Relaxed point defects in Y2Ru2O7 (Fd-3m)

Each is one defect in a periodic cell, named by the atoms that it adds and removes. Nearby atoms may have rearranged, and its site needn't be the most stable one. Unless it was free, the lattice is the bulk crystal's, which may come from another functional.

One interstitial H atom (HO56Ru16Y16, net moment 1 μB), relaxed in r2SCAN+U with the lattice free:
89
Lattice="-10.1765 -0.0026 0.0123 -0.0026 -10.1728 0.0046 15.2564 15.2585 10.159" pbc="T T T"
Ru -5.085 -10.165 0.015
Y -7.625 -7.606 0.027
Ru 0 -5.067 0.009
Ru -7.636 -2.511 0.012
Y -2.526 -2.528 0.009
Y -10.15 -0.002 0.027
H -4.606 -7.417 0.498
O -1.329 -6.322 0.885
O -6.347 -1.258 0.882
O -3.997 -6.882 1.039
O 1.245 -5.955 1.285
O -6.735 -3.781 1.276
O -3.801 -3.822 1.289
O -0.877 -3.79 1.29
O 1.289 -1.634 1.28
O -3.811 -0.871 1.287
O -6.005 1.278 1.271
O -1.619 1.285 1.268
O 1.28 1.296 1.274
O -6.379 -6.323 1.691
O -1.26 -1.254 1.673
Ru 2.548 -5.077 2.546
Y -2.483 -4.956 2.637
Y -5.082 -2.525 2.563
Ru 0.025 -2.51 2.555
Ru -2.542 0.02 2.562
Y 2.564 0.046 2.559
Ru -5.125 2.535 2.618
Y 0.001 2.554 2.553
O 1.28 -3.79 3.436
O -3.821 1.252 3.473
O 3.832 -4.179 3.81
O -1.255 -3.404 3.834
O -3.408 -1.259 3.826
O 3.829 -1.257 3.813
O 0.894 -1.242 3.82
O -1.271 0.918 3.822
O -1.256 3.842 3.824
O 1.677 3.828 3.818
O -4.158 3.889 3.779
O 3.783 1.626 3.892
O -3.802 -3.768 4.225
O 1.251 1.301 4.213
Y 2.565 -2.533 5.086
Ru 7.644 -2.506 5.097
Ru 0.01 0.025 5.094
Y 5.084 0.034 5.092
Y -2.557 2.559 5.071
Ru 2.552 2.554 5.096
Y 0.031 5.092 5.103
Ru 5.118 5.097 5.071
O 3.842 3.825 5.959
O 8.92 8.928 5.973
O 1.292 9.316 6.345
O 3.443 1.303 6.403
O 6.369 1.297 6.367
O 9.29 1.299 6.351
O 1.286 3.459 6.376
O 6.376 4.222 6.355
O 1.294 6.379 6.36
O 4.214 6.372 6.353
O 8.541 6.379 6.35
O 6.381 8.543 6.356
O 8.918 3.841 6.741
O 3.835 8.917 6.745
Y 5.088 2.558 7.631
Ru 10.183 2.576 7.617
Y 2.565 5.087 7.613
Ru 7.645 5.106 7.623
Ru 5.119 7.649 7.612
Y 10.188 7.654 7.602
Ru 2.558 10.183 7.629
Y 7.638 10.192 7.617
O 6.387 6.383 8.498
O 11.441 11.457 8.504
O 11.902 8.884 8.842
O 3.818 3.826 8.913
O 6.751 3.84 8.903
O 11.06 3.827 8.907
O 8.924 5.999 8.888
O 3.878 6.721 8.891
O 5.97 8.922 8.899
O 8.927 8.922 8.908
O 3.817 11.085 8.92
O 8.886 11.862 8.875
O 11.471 6.371 9.267
O 6.361 11.455 9.305
Ru 12.813 7.609 10.091
Y 10.103 10.324 10.13
